Relaxed structures: Fm-3m Al(110) on Cmcm ZrTe5(010)

10 cells of Al(110) on 2 of ZrTe5(010), with [001] along [100]; the film is strained by +1.0% and −2.7% in the plane and +0.8% along its normal. The learned potential PET-MAD placed the film on the substrate, for up to three pairs of terminations. DFT then relaxed up to 6 Å on each side of the interface, with the rest of the substrate held and the rest of the film rigid, and the same atoms of each slab alone.

The interface (Al90Te40Zr8), relaxed in r2SCAN+rVV10:
138
Lattice="8.0318 0 0 0 13.6843 0 0 0 40.32" pbc="T T F"
Te 2.003 2.036 7.194
Te 6.019 2.036 7.194
Te 2 4.793 7.185
Te 6.016 4.793 7.185
Te 4.014 10.272 8.591
Te 8.03 10.272 8.591
Zr 4.009 3.423 8.883
Zr 8.025 3.423 8.883
Te 2.003 7.713 9.279
Te 6.019 7.713 9.279
Te 2.001 12.814 9.282
Te 6.017 12.814 9.282
Te 4.013 0.89 10.46
Te 8.029 0.89 10.46
Te 4.011 5.956 10.455
Te 8.026 5.956 10.455
Zr 2.009 10.264 10.821
Zr 6.025 10.264 10.821
Te 2.003 3.431 11.108
Te 6.019 3.431 11.108
Te 0 8.884 12.511
Te 4.016 8.884 12.511
Te 0 11.642 12.511
Te 4.016 11.642 12.511
Te 0 2.042 14.565
Te 4.016 2.042 14.565
Te 0 4.8 14.565
Te 4.016 4.8 14.565
Zr 2.008 3.426 16.181
Zr 6.024 3.426 16.181
Te 2.009 10.278 16.236
Te 6.025 10.278 16.236
Te 0.001 7.772 16.72
Te 4.017 7.772 16.719
Te 0.001 12.78 16.727
Te 4.017 12.78 16.727
Te 2.009 5.893 17.738
Te 6.024 5.893 17.738
Te 2.009 0.973 17.751
Te 6.025 0.973 17.751
Te 0.001 3.436 18.479
Te 4.016 3.436 18.479
Zr 0.002 10.275 18.492
Zr 4.018 10.275 18.492
Te 2.01 8.498 19.887
Te 6.026 8.498 19.887
Te 2.01 12.051 19.887
Te 6.026 12.051 19.887
Al 0.003 3.454 21.861
Al 4.019 3.454 21.861
Al 0.003 8.934 21.879
Al 4.019 8.934 21.879
Al 0.003 11.655 21.879
Al 4.019 11.655 21.879
Al 0.003 0.714 22.016
Al 4.019 0.714 22.016
Al 0.003 6.192 22.016
Al 4.019 6.192 22.016
Al 2.011 2.101 23.258
Al 6.027 2.101 23.258
Al 2.011 4.809 23.26
Al 6.027 4.809 23.26
Al 2.011 7.561 23.378
Al 6.027 7.561 23.378
Al 2.011 10.296 23.366
Al 6.027 10.296 23.366
Al 2.011 13.033 23.377
Al 6.027 13.033 23.377
Al 0.003 0.731 24.804
Al 4.019 0.731 24.804
Al 0.003 3.454 24.751
Al 4.019 3.454 24.751
Al 0.003 6.178 24.805
Al 4.019 6.178 24.805
Al 0.003 8.932 24.815
Al 4.019 8.932 24.815
Al 0.003 11.662 24.813
Al 4.019 11.662 24.813
Al 2.011 2.087 26.188
Al 6.027 2.087 26.188
Al 2.011 4.822 26.189
Al 6.027 4.822 26.189
Al 2.011 7.555 26.237
Al 6.027 7.555 26.237
Al 2.011 10.297 26.248
Al 6.027 10.297 26.248
Al 2.011 13.039 26.236
Al 6.027 13.039 26.236
Al 0.003 0.718 27.697
Al 4.019 0.718 27.697
Al 0.003 3.455 27.697
Al 4.019 3.455 27.697
Al 0.003 6.191 27.697
Al 4.019 6.191 27.697
Al 0.003 8.928 27.697
Al 4.019 8.928 27.697
Al 0.003 11.665 27.697
Al 4.019 11.665 27.697
Al 2.01 2.083 29.147
Al 6.025 2.083 29.147
Al 2.01 4.82 29.147
Al 6.025 4.82 29.147
Al 2.01 7.557 29.147
Al 6.025 7.557 29.147
Al 2.01 10.294 29.147
Al 6.025 10.294 29.147
Al 2.01 13.031 29.147
Al 6.025 13.031 29.147
Al 0.003 0.713 30.524
Al 4.019 0.713 30.524
Al 0.003 3.45 30.524
Al 4.019 3.45 30.524
Al 0.003 6.186 30.524
Al 4.019 6.186 30.524
Al 0.003 8.923 30.524
Al 4.019 8.923 30.524
Al 0.003 11.66 30.524
Al 4.019 11.66 30.524
Al 2.012 2.075 32.004
Al 6.028 2.075 32.004
Al 2.012 4.812 32.004
Al 6.028 4.812 32.004
Al 2.012 7.549 32.004
Al 6.028 7.549 32.004
Al 2.012 10.286 32.004
Al 6.028 10.286 32.004
Al 2.012 13.023 32.004
Al 6.028 13.023 32.004
Al 0.005 0.704 33.337
Al 4.021 0.704 33.337
Al 0.005 3.441 33.337
Al 4.021 3.441 33.337
Al 0.005 6.178 33.337
Al 4.021 6.178 33.337
Al 0.005 8.915 33.337
Al 4.021 8.915 33.337
Al 0.005 11.652 33.337
Al 4.021 11.652 33.337

The strained slab of Fm-3m Al(110) alone (Al90), relaxed in r2SCAN+rVV10:
90
Lattice="8.0318 0 0 0 13.6843 0 0 0 25.6" pbc="T T F"
Al 0.005 0.728 7.102
Al 4.021 0.728 7.102
Al 0.005 3.465 7.102
Al 4.021 3.465 7.102
Al 0.005 6.202 7.102
Al 4.021 6.202 7.102
Al 0.005 8.938 7.102
Al 4.021 8.938 7.102
Al 0.005 11.675 7.102
Al 4.021 11.675 7.102
Al 2.013 2.097 8.413
Al 6.029 2.097 8.413
Al 2.013 4.834 8.413
Al 6.029 4.834 8.413
Al 2.013 7.571 8.413
Al 6.029 7.571 8.413
Al 2.013 10.307 8.413
Al 6.029 10.307 8.413
Al 2.013 13.044 8.413
Al 6.029 13.044 8.413
Al 0.005 0.73 9.902
Al 4.021 0.73 9.902
Al 0.005 3.467 9.902
Al 4.021 3.467 9.902
Al 0.005 6.204 9.902
Al 4.021 6.204 9.902
Al 0.005 8.94 9.902
Al 4.021 8.94 9.902
Al 0.005 11.677 9.902
Al 4.021 11.677 9.902
Al 2.013 2.1 11.314
Al 6.029 2.1 11.314
Al 2.013 4.837 11.314
Al 6.029 4.837 11.314
Al 2.013 7.573 11.314
Al 6.029 7.573 11.314
Al 2.013 10.31 11.314
Al 6.029 10.31 11.314
Al 2.013 13.047 11.314
Al 6.029 13.047 11.314
Al 0.005 0.734 12.792
Al 4.021 0.734 12.792
Al 0.005 3.47 12.792
Al 4.021 3.47 12.792
Al 0.005 6.207 12.792
Al 4.021 6.207 12.792
Al 0.005 8.944 12.792
Al 4.021 8.944 12.792
Al 0.005 11.681 12.792
Al 4.021 11.681 12.792
Al 2.011 2.099 14.242
Al 6.027 2.099 14.242
Al 2.011 4.836 14.242
Al 6.027 4.836 14.242
Al 2.011 7.573 14.242
Al 6.027 7.573 14.242
Al 2.011 10.309 14.242
Al 6.027 10.309 14.242
Al 2.011 13.046 14.242
Al 6.027 13.046 14.242
Al 0.005 0.729 15.619
Al 4.021 0.729 15.619
Al 0.005 3.465 15.619
Al 4.021 3.465 15.619
Al 0.005 6.202 15.619
Al 4.021 6.202 15.619
Al 0.005 8.939 15.619
Al 4.021 8.939 15.619
Al 0.005 11.676 15.619
Al 4.021 11.676 15.619
Al 2.014 2.091 17.098
Al 6.03 2.091 17.098
Al 2.014 4.828 17.098
Al 6.03 4.828 17.098
Al 2.014 7.564 17.098
Al 6.03 7.564 17.098
Al 2.014 10.301 17.098
Al 6.03 10.301 17.098
Al 2.014 13.038 17.098
Al 6.03 13.038 17.098
Al 0.007 0.72 18.432
Al 4.023 0.72 18.432
Al 0.007 3.457 18.432
Al 4.023 3.457 18.432
Al 0.007 6.193 18.432
Al 4.023 6.193 18.432
Al 0.007 8.93 18.432
Al 4.023 8.93 18.432
Al 0.007 11.667 18.432
Al 4.023 11.667 18.432
